Relaxed crystal structures

EuCdSn (P63mc), relaxed in r2SCAN:
{"group": "P6_3mc", "cell": {"a": 4.941, "c": 7.847}, "sites": [["Eu", "2a", 0, 0, 0], ["Cd", "2b", "1/3", "2/3", 0.2018], ["Sn", "2b", "1/3", "2/3", 0.7887]]}

YbCdGe (P-62m), relaxed in r2SCAN:
{"group": "P-62m", "cell": {"a": 7.264, "c": 4.382}, "sites": [["Yb", "3f", 0.5848, 0, 0], ["Cd", "3g", 0.2528, 0, 0.5], ["Ge", "2d", "1/3", "2/3", 0.5], ["Ge", "1a", 0, 0, 0]]}

YCdGa (P63mc), relaxed in LDA:
{"group": "P6_3mc", "cell": {"a": 4.508, "c": 7.12}, "sites": [["Y", "2a", 0, 0, 0], ["Cd", "2b", "1/3", "2/3", 0.2181], ["Ga", "2b", "1/3", "2/3", 0.7977]]}

YCdGa (P63mc), relaxed in r2SCAN:
{"group": "P6_3mc", "cell": {"a": 4.6, "c": 7.33}, "sites": [["Y", "2a", 0, 0, 0], ["Cd", "2b", "1/3", "2/3", 0.2175], ["Ga", "2b", "1/3", "2/3", 0.8008]]}

LuCdAl (P63mc), no spin, relaxed in r2SCAN:
{"group": "P6_3mc", "cell": {"a": 4.614, "c": 7.061}, "sites": [["Lu", "2a", 0, 0, 0], ["Cd", "2b", "1/3", "2/3", 0.2092], ["Al", "2b", "1/3", "2/3", 0.7848]]}

SrCdSn (P63mc), relaxed in r2SCAN:
{"group": "P6_3mc", "cell": {"a": 4.97, "c": 8.204}, "sites": [["Sr", "2a", 0, 0, 0], ["Cd", "2b", "1/3", "2/3", 0.2054], ["Sn", "2b", "1/3", "2/3", 0.7906]]}

LiCdAs (F-43m), no spin, relaxed in r2SCAN:
{"group": "F-43m", "cell": {"a": 6.278}, "sites": [["Cd", "4a", 0, 0, 0], ["Li", "4b", 0.5, 0.5, 0.5], ["As", "4c", 0.25, 0.25, 0.25]]}

SrCdGe (Pnma), relaxed in r2SCAN:
{"group": "Pnma", "cell": {"a": 7.844, "b": 4.643, "c": 8.439}, "sites": [["Sr", "4c", 0.0113, 0.25, 0.6911], ["Cd", "4c", 0.1573, 0.25, 0.0705], ["Ge", "4c", 0.2798, 0.25, 0.3944]]}

BaCdSn (P63/mmc), relaxed in r2SCAN:
{"group": "P6_3/mmc", "cell": {"a": 4.95, "c": 9.741}, "sites": [["Ba", "2a", 0, 0, 0], ["Cd", "2c", "1/3", "2/3", 0.25], ["Sn", "2d", "1/3", "2/3", 0.75]]}

SrCdGe (P63/mmc), no spin, relaxed in r2SCAN:
{"group": "P6_3/mmc", "cell": {"a": 4.615, "c": 8.843}, "sites": [["Sr", "2a", 0, 0, 0], ["Cd", "2c", "1/3", "2/3", 0.25], ["Ge", "2d", "1/3", "2/3", 0.75]]}

EuCdSi (P63mc), relaxed in r2SCAN:
{"group": "P6_3mc", "cell": {"a": 4.605, "c": 7.818}, "sites": [["Eu", "2a", 0, 0, 0], ["Cd", "2b", "1/3", "2/3", 0.2293], ["Si", "2b", "1/3", "2/3", 0.7914]]}
